Relaxed structures: amorphous Hf59Al18Zr18Si5 oxide

A learned potential made each cell by melting and quenching, and DFT then relaxed it at 0 K.

A cell of the glass, with its volume free (Al6Hf20O65Si2Zr6), relaxed in r2SCAN+rVV10:
99
Lattice="10.7195 0 0 0 10.7195 0 0 0 10.7195" pbc="T T T"
O 9.912 1.318 0.023
Hf 3.965 6.228 0.081
O 0.326 9.107 0.118
O 1.74 6.745 0.203
Al 3.162 3.004 0.405
O 5.491 10.048 0.577
O 3.63 8.141 0.817
O 7.238 1.875 0.917
Al 7.284 6.316 0.936
O 10.665 4.116 1.343
O 3.447 4.563 1.257
O 5.729 7.028 1.26
O 1.976 10.556 1.332
O 7.011 4.655 1.369
Hf 1.72 8.444 1.391
O 8.967 9.755 1.629
O 8.686 7.186 1.655
Hf 8.566 0.936 1.908
O 2.852 2.271 1.992
Hf 5.029 8.833 2.095
O 10.238 1.64 2.9
O 5.425 2.805 2.852
Hf 2.937 0.553 3.002
Al 3.535 3.643 3.014
O 3.034 9.092 3.007
O 0.538 8.23 3.067
O 4.862 10.712 3.139
Zr 10.596 3.674 3.204
Hf 9.213 8.424 3.179
Hf 6.536 4.344 3.316
O 7.077 8.771 3.383
O 8.597 4.078 3.545
O 7.398 0.923 3.61
O 4.573 4.949 3.734
Al 5.643 1.385 3.873
O 1.898 3.96 3.924
O 4.88 7.622 4.014
O 1.453 0.072 4.258
O 7.022 6.29 4.28
Al 10.566 0.729 4.412
O 3.693 2.041 4.406
O 9.351 10.185 4.428
Si 6.402 7.799 4.52
O 10.48 5.229 4.584
O 2.516 6.794 4.711
Hf 1.952 8.727 4.698
Al 4.186 6.152 4.931
O 9.239 7.455 4.953
Hf 8.592 5.357 5.313
O 6.894 3.923 5.389
O 10.46 2.108 5.458
Hf 7.563 10.556 5.485
O 5.935 1.145 5.639
Hf 1.466 5.317 5.59
O 6.471 8.758 5.849
O 3.315 9.231 6.101
Hf 3.116 2.691 6.203
O 3.413 4.842 6.17
O 0.652 9.155 6.221
O 5.118 6.546 6.421
O 8.22 1.347 6.717
O 1.251 3.618 6.785
O 9.306 4.094 6.841
O 2.351 1.091 6.907
Hf 6.655 2.649 6.95
Si 10.469 2.932 6.858
O 0.644 6.541 6.914
Hf 9.765 8.038 6.861
O 8.324 6.502 7.022
O 8.68 9.705 7.104
O 4.675 3.007 7.424
Zr 4.714 8.338 7.436
Hf 1.985 10.019 7.617
Hf 4.789 5.16 7.986
O 6.802 4.41 8.111
O 5.409 9.998 8.148
O 10.261 2.219 8.294
O 2.565 8.146 8.328
Zr 8.892 0.525 8.535
O 0.236 10.455 8.601
Hf 8.685 5.415 8.668
O 6.799 1.639 8.918
Hf 1.339 6.596 8.937
O 10.05 7.554 8.867
O 2.949 5.362 8.997
O 4.915 7.037 8.964
O 10.671 5.006 9.163
O 2.932 0.02 9.409
Hf 5.024 0.369 9.743
O 8.172 9.863 9.76
O 8.527 3.775 9.92
O 5.24 4.801 10.035
O 7.904 6.655 10.042
O 1.671 2.491 10.291
Hf 10.485 3.326 10.271
Zr 1.092 0.439 10.368
O 4.593 2.244 10.437
Zr 6.567 3.27 10.382
Zr 9.125 8.414 10.579

A cell of the glass, with its volume free (Al6Hf20O65Si2Zr6), relaxed in r2SCAN+rVV10:
99
Lattice="10.6499 0 0 0 10.6499 0 0 0 10.6499" pbc="T T T"
Hf 2.425 0.384 0.068
Al 0.518 5.784 0.224
O 3.076 9.181 0.182
Hf 5.825 7.632 0.529
O 3.376 3.754 0.767
O 4.284 0.93 0.948
Al 2.387 7.743 0.9
Hf 5.257 3.023 1.039
O 0.485 7.358 1.004
O 0.504 10.081 1.049
O 6.681 1.252 1.063
O 9.365 0.961 1.178
O 0.493 4.377 1.214
O 4.034 6.754 1.21
O 7.446 3.77 1.418
O 1.613 1.461 1.794
O 5.728 9.077 1.943
O 6.794 6.66 2.108
O 8.656 8.617 2.145
Si 0.129 0.771 2.16
Zr 8.064 1.884 2.47
Hf 10.582 8.51 2.482
Hf 1.505 3.43 2.553
O 5.053 4.53 2.65
Hf 5.318 0.26 2.698
O 2.224 8.243 2.658
Al 4.019 5.926 2.758
O 10.272 2.197 3.015
O 5.68 2.254 3.036
O 2.425 5.299 2.989
Hf 6.925 4.993 3.303
O 7.343 0.263 3.35
Hf 7.171 8.375 3.389
O 10.579 10.393 3.518
O 3.511 0.086 3.794
O 8.237 3.536 3.762
O 4.607 7.046 3.939
O 10.394 7.066 3.918
O 3.036 2.711 4.008
O 0.479 4.185 4.229
Zr 3.52 8.691 4.212
Al 4.763 3.019 4.35
O 5.637 9.466 4.461
Zr 1.424 5.966 4.636
O 7.617 6.452 4.592
Al 9.722 3.273 4.661
O 8.499 8.958 4.897
O 5.888 4.25 4.973
Al 2.9 1.266 5.141
O 2.01 7.88 5.231
O 4.776 1.545 5.597
O 9.759 1.812 5.589
Hf 9.269 7.208 5.621
Hf 9.764 10.46 5.606
O 2.749 5.089 5.883
O 1.51 0.151 5.957
O 8.879 4.099 6.184
Hf 5.932 10.47 6.217
O 7.801 0.444 6.332
O 0.127 6.018 6.319
O 3.894 9.22 6.443
O 10.404 8.722 6.547
O 2.675 2.272 6.701
Zr 6.932 4.757 6.67
O 5.593 6.159 6.943
Zr 1.753 8.917 7.036
O 6.428 2.878 7.187
O 6.527 8.78 7.31
Zr 8.549 2.097 7.425
Si 2.623 5.347 7.446
O 8.417 6.539 7.429
Hf 4.764 7.717 7.612
O 9.995 0.445 7.736
O 2.786 7.008 7.664
Hf 4.428 2.36 7.843
Hf 1.256 1.422 7.919
Hf 10.045 4.898 7.885
O 5.277 0.468 8.047
O 10.386 2.912 7.958
O 3.844 4.494 8.243
O 1.357 4.868 8.305
O 8.044 4.088 8.602
O 1.714 10.057 8.636
Hf 7.898 8.108 8.73
O 3.022 1.592 9.116
O 8.035 1.056 9.28
O 9.49 8.896 9.392
O 4.789 7.133 9.482
O 5.446 2.496 9.704
O 9.763 5.526 9.848
Hf 9.803 0.118 9.937
Hf 6.186 0.577 9.897
O 0.674 1.354 9.907
O 6.556 9.207 9.979
Hf 3.797 5.268 10.166
O 7.451 6.813 10.155
Hf 7.806 4.87 10.383
O 2.133 6.324 10.359
O 5.744 4.903 10.616

A cell of the glass, with its volume free (Al6Hf20O65SiZr7), relaxed in r2SCAN+rVV10:
99
Lattice="10.7759 0 0 0 10.7759 0 0 0 10.7759" pbc="T T T"
O 2.896 1.619 0.205
O 5.187 3.104 0.242
O 8.837 5.071 0.242
O 4.575 8.124 0.175
Zr 0.944 2.414 0.46
O 5.8 5.75 0.514
Al 10.525 5.299 0.667
O 9.996 8.897 0.756
O 7.08 9.499 0.782
O 7.672 1.942 1.002
Si 6.235 2.518 1.312
Hf 4.213 4.722 1.549
O 1.776 8.364 1.464
Zr 7.53 5.618 1.649
O 4.024 10.224 1.568
O 0.449 4.024 1.666
Zr 3.788 8.238 2.132
O 10.355 6.342 2.206
Hf 3.316 1.266 2.321
O 5.565 1.377 2.304
O 1.311 1.634 2.348
O 6.234 3.894 2.262
Zr 6.521 10.244 2.399
Hf 0.057 8.403 2.475
O 2.454 5.431 2.745
O 7.782 7.311 2.698
O 3.849 3.159 2.827
O 4.668 6.412 2.753
Hf 0.591 5.047 3.452
O 5.267 9.045 3.505
O 8.059 4.863 3.581
O 0.323 10.065 3.647
O 7.959 10.118 3.694
O 2.846 8.048 3.931
O 2.711 0.362 4.027
O 10.688 3.228 4.069
O 7.469 2.085 4.213
Zr 5.644 3.091 4.277
Hf 0.699 1.332 4.376
O 0.28 7.545 4.393
Hf 3.447 6.131 4.451
Hf 8.314 6.699 4.518
O 4.865 1.52 5.034
Hf 8.895 3.421 5.014
O 9.84 5.389 5.111
Zr 1.605 9.222 5.102
O 4.574 4.628 5.167
O 1.724 5.328 5.25
Hf 7.822 0.463 5.326
O 9.632 1.295 5.298
Al 5.051 8.989 5.253
O 2.096 2.613 5.666
O 4.575 7.312 5.809
O 6.815 3.807 5.926
O 6.92 6.523 5.919
O 6.286 9.953 6.034
O 1.277 0.181 6.064
Hf 3.254 0.958 6.083
O 9.122 7.777 6.107
O 3.565 9.603 6.068
Hf 0.082 6.627 6.403
Al 2.132 4.111 6.677
O 1.654 7.887 6.686
O 9.142 3.457 6.984
Hf 5.513 5.236 6.969
O 7.176 1.404 7.093
O 3.341 5.517 7.363
O 0.705 4.918 7.521
Al 7.283 3.15 7.634
Hf 3.597 7.837 7.593
Hf 7.851 7.169 7.697
O 4.22 1.098 7.787
O 5.483 3.525 8.143
O 7.448 5.141 8.07
O 9.674 6.412 8.114
O 7.427 9.069 8.171
Hf 6.253 10.711 8.156
O 2.576 3.324 8.334
O 5.383 6.797 8.387
O 4.662 9.297 8.521
Hf 9.472 4.483 8.688
O 10.163 8.864 8.976
O 8.168 2.97 9.226
Zr 1.981 5.297 9.237
O 2.466 7.323 9.162
Hf 4.161 2.497 9.294
O 7.907 0.255 9.491
O 2.089 9.977 9.788
O 5.313 0.729 9.899
O 0.28 4.002 9.945
O 7.539 7.36 9.955
Al 5.792 7.074 10.118
Hf 0.874 8.451 10.145
Hf 8.488 9.18 10.067
Al 8.541 1.658 10.288
Hf 3.951 10.075 10.268
O 0.626 6.411 10.438
O 10.207 1.378 10.718
O 3.058 4.545 10.728

A cell of the glass, with its volume free (Al6Hf20O65Si2Zr6), relaxed in r2SCAN+rVV10:
99
Lattice="10.572 0 0 0 10.572 0 0 0 10.572" pbc="T T T"
Si 5.594 5.381 0.333
Al 4.781 7.941 0.284
Hf 9.582 10.223 0.404
O 10.468 1.402 0.476
O 2.708 0.913 0.647
Hf 9.257 5.352 0.564
O 7.116 4.84 0.681
Hf 6.32 0.126 0.87
O 1.042 5.444 0.905
O 7.825 9.214 1.02
O 4.27 6.053 1.101
O 2.807 3.463 1.224
Hf 2.025 9.325 1.404
O 6.476 2.24 1.597
O 5.186 8.892 1.709
Al 10.019 2.093 1.997
O 9.591 3.763 2.136
O 0.136 9.619 2.149
Zr 2.589 5.26 2.257
O 9.151 6.313 2.31
Hf 2.484 1.806 2.478
O 2.391 7.591 2.516
O 8.778 0.968 2.656
Zr 7.008 8.378 2.671
O 6.366 6.518 2.832
O 2.855 10.345 2.946
O 6.392 10.552 2.941
O 0.64 1.472 3.156
O 4.389 1.808 3.152
Zr 7.126 1.904 3.454
O 2.445 3.593 3.715
O 4.714 4.676 3.725
O 7.401 4.3 3.792
Hf 9.348 5.046 3.77
O 8.593 8.732 3.775
Si 6.161 5.373 3.935
O 1.181 5.747 3.861
Hf 10.035 10.347 4.032
Zr 4.557 10.365 4.12
Hf 1.936 7.645 4.495
O 5.99 8.674 4.719
O 10.465 3.637 4.843
Zr 4.276 2.907 4.881
O 0.543 8.917 4.911
O 5.855 1.27 5.011
O 3.52 8.814 5.01
O 8.342 2.102 5.098
Al 1.455 4.371 5.055
O 3.286 1.065 5.423
O 6.299 6.138 5.421
O 9.043 6.394 5.375
Hf 7.841 8.158 5.637
O 0.176 0.928 5.734
O 3.178 6.44 5.716
O 8.57 10.082 5.76
O 5.911 3.498 5.934
Al 9.798 2.531 6.083
O 2.77 3.532 6.223
Hf 4.775 7.679 6.217
O 1.021 5.378 6.521
Zr 7.07 1.795 6.721
Hf 1.91 1.423 6.879
O 8.882 4.018 7.017
Hf 6.604 4.913 7.238
Hf 9.855 6.21 7.295
O 6.419 8.129 7.277
O 8.894 8.124 7.341
O 6.056 0.257 7.392
Hf 2.882 5.252 7.428
Hf 9.8 10.085 7.362
O 0.517 2.735 7.519
O 0.612 7.755 7.53
O 8.944 1.484 7.618
O 4.83 5.778 7.578
O 3.721 8.812 7.702
O 1.225 10.339 7.83
O 7.888 6.075 8.155
O 6.623 3.135 8.296
O 3.312 1.334 8.383
Al 9.732 3.375 8.493
Hf 4.708 10.366 8.601
Hf 1.891 8.546 8.743
O 10.467 5.045 9.049
O 2.339 6.482 8.987
O 2.505 3.945 9.085
Hf 7.606 7.994 9.079
O 8.911 9.675 9.12
Al 1.477 5.196 9.817
O 5.865 9.251 9.845
O 8.882 3.486 10.025
O 5.213 1.268 10.089
Hf 3.515 2.482 10.126
O 5.926 6.783 10.079
O 8.916 7.056 10.233
Hf 7.013 2.85 10.305
O 5.067 3.963 10.26
O 0.76 9.2 10.309
O 3.26 8.679 10.396
O 7.842 0.973 10.476

A cell of the glass, with its volume free (Al6Hf20O65Si2Zr6), relaxed in r2SCAN+rVV10:
99
Lattice="10.7358 0 0 0 10.7358 0 0 0 10.7358" pbc="T T T"
Al 10.158 2.728 0.036
O 3.014 4.996 0.382
O 3.673 10.585 0.389
O 0.995 9.887 0.531
Hf 10.389 5.621 0.615
O 1.087 7.115 0.563
Hf 7.768 8.153 0.726
O 5.88 9.075 0.814
Hf 7.1 2.841 0.971
O 6.682 4.795 1.026
O 9.251 3.963 1.103
O 5.246 2.312 1.426
Hf 9.979 10.634 1.357
O 8.677 1.44 1.628
O 0.406 2.274 1.636
Hf 2.294 3.312 1.609
O 8.93 6.599 1.555
O 4.582 6.64 1.674
Hf 2.579 6.443 1.856
Zr 2.373 10.295 1.961
O 0.926 4.987 2.207
O 3.031 8.462 2.201
O 8.677 9.459 2.311
O 2.892 1.553 2.539
O 6.932 7.407 2.466
Al 4.642 1.306 2.66
Hf 5.129 8.369 2.744
Hf 9.596 2.884 2.915
O 3.328 4.339 2.941
O 7.544 3.307 2.984
Hf 7.616 5.495 2.977
O 0.535 10.549 3.039
O 4.567 10.335 3.16
O 5.798 4.966 3.719
O 9.538 4.709 3.808
O 2.286 6.49 3.885
O 10.383 7.43 3.878
O 5.749 1.692 3.962
Hf 8.62 8.345 3.962
Al 6.164 3.347 4.314
O 6.627 9.067 4.309
Hf 0.468 5.792 4.392
O 4.67 7.282 4.389
O 9.718 1.791 4.564
Hf 3.898 5.338 4.621
O 7.703 6.663 4.758
Zr 0.408 0.047 5.127
Hf 5.829 0.005 5.105
O 9.433 9.557 5.314
O 4.625 3.467 5.437
O 7.315 3.545 5.619
O 2.02 4.54 5.618
O 4.028 0.619 5.904
O 1.406 1.659 5.935
Hf 6.001 7.469 5.905
O 1.795 9.657 5.883
O 7.508 0.553 6.051
Hf 8.718 2.317 6.261
Zr 3.238 2.39 6.438
O 5.253 5.678 6.363
O 5.288 9.31 6.423
O 10.607 5.87 6.488
O 10.034 0.635 7.046
Al 0.923 4.513 7.027
O 7.666 8.021 7.066
Hf 3.384 9.738 7.145
O 10.297 3.274 7.243
O 3.73 7.635 7.214
Hf 8.607 9.827 7.234
Hf 6.019 4.126 7.418
Zr 9.049 6.589 7.719
O 7.359 2.471 7.833
O 7.7 5.231 7.804
O 4.627 2.508 7.947
O 1.962 3.408 8.021
Hf 0.7 1.658 8.098
O 10.001 8.624 8.058
O 2.556 0.786 8.169
O 2.205 5.84 8.632
Si 3.01 7.255 8.598
O 2.039 8.603 8.741
O 7.95 0.062 8.844
O 4.638 10.144 8.853
Si 7.53 1.566 9.145
O 5.128 4.761 9.106
Zr 4.156 1.338 9.602
Al 2.31 4.277 9.613
O 9.937 6.566 9.576
Zr 0.297 8.44 9.841
O 10.694 1.284 9.885
O 4.05 7.525 9.89
O 6.197 1.624 10.056
O 8.466 2.539 10.059
O 6.914 7.049 10.085
O 0.563 4.059 10.24
Al 4.593 9.228 10.345
O 2.823 2.64 10.426
Hf 5.403 5.902 10.661
O 9.324 9.257 10.672

A cell of the glass, with its volume free (Al6Hf20O65Si2Zr6), relaxed in r2SCAN+rVV10:
99
Lattice="10.7178 0 0 0 10.7178 0 0 0 10.7178" pbc="T T T"
O 3.054 4.333 0.241
O 4.616 6.441 0.191
O 3.413 0.656 0.291
O 0.639 1.205 0.443
O 9.328 8.002 0.467
O 8.179 1.836 0.592
Hf 8.107 3.892 0.825
Hf 2.223 2.435 0.926
Al 7.824 8.77 1.023
Hf 1.65 10.095 0.965
O 5.265 9.579 1.12
Zr 4.829 4.408 1.375
O 8.984 5.624 1.505
O 2.102 6.697 1.742
Hf 10.653 6.967 1.761
Hf 4.421 7.799 1.833
O 6.657 7.649 1.894
O 4.179 2.552 2.103
Hf 4.535 0.443 2.183
O 6.729 4.584 2.21
O 3.079 9.348 2.283
O 8.451 9.904 2.265
O 0.48 9.019 2.358
O 2.234 0.95 2.466
Hf 8.245 1.178 2.516
O 1.95 3.672 2.538
O 9.129 3.081 2.628
O 6.353 1.091 2.719
O 4.285 5.81 2.712
Hf 7.62 6.255 2.959
O 0.288 5.552 3.234
O 9.195 7.491 3.224
Hf 2.347 5.491 3.45
O 4.573 8.207 3.812
Hf 9.648 9.307 3.891
O 4.117 0.132 4.109
Hf 2.833 2.246 4.062
O 9.5 0.644 4.166
Zr 10.17 3.94 4.17
Zr 2.509 9.303 4.301
O 0.886 2.526 4.464
O 8.483 5.026 4.505
O 2.109 7.2 4.635
O 3.231 4.218 4.765
O 6.824 6.715 4.91
O 0.549 9.445 5.129
O 2.18 0.563 5.331
O 4.292 2.197 5.602
Hf 5.312 8.002 5.642
Hf 0.168 1.083 5.687
O 6.283 4.263 5.739
Si 7.433 5.375 5.716
O 0.86 4.981 5.836
O 8.945 8.904 5.798
O 9.577 2.879 6.026
O 5.886 9.914 6.017
Hf 4.273 0.295 6.209
O 4.259 6.33 6.219
O 3.452 8.961 6.207
Zr 4.459 4.069 6.491
Hf 2.299 6.549 6.571
Al 10.489 8.946 6.894
O 1.175 2.358 7.146
O 8.26 5.4 7.099
Si 1.165 3.998 7.16
Al 7.88 8.853 7.245
O 6.526 7.721 7.359
O 1.229 8.06 7.442
O 0.057 10.663 7.378
O 2.624 4.646 7.5
Hf 9.02 3.653 7.866
O 7.853 10.464 7.863
O 3.307 0.19 8.085
O 9.33 8.076 8.115
O 4.562 2.677 8.171
O 5.467 5.048 8.249
O 7.279 2.702 8.331
O 0.118 4.479 8.284
O 3.168 6.927 8.589
Hf 2.719 8.991 8.69
O 9.628 1.913 8.943
Hf 0.749 1.169 8.975
Al 5.885 3.518 8.955
Hf 5.526 6.896 8.974
O 4.796 8.872 9.132
Zr 7.802 0.947 9.336
Al 3.886 1.419 9.261
O 2.32 2.31 9.552
Hf 9.168 6.703 9.611
O 1.208 10.014 9.633
O 5.615 0.898 9.67
O 8.712 4.645 9.758
O 7.226 7.003 9.923
Al 5.662 9.943 10.183
Zr 2.432 6.217 10.43
O 7.4 9.845 10.418
O 0.393 6.333 10.489
O 6.152 3.739 10.657
O 2.646 8.396 10.688
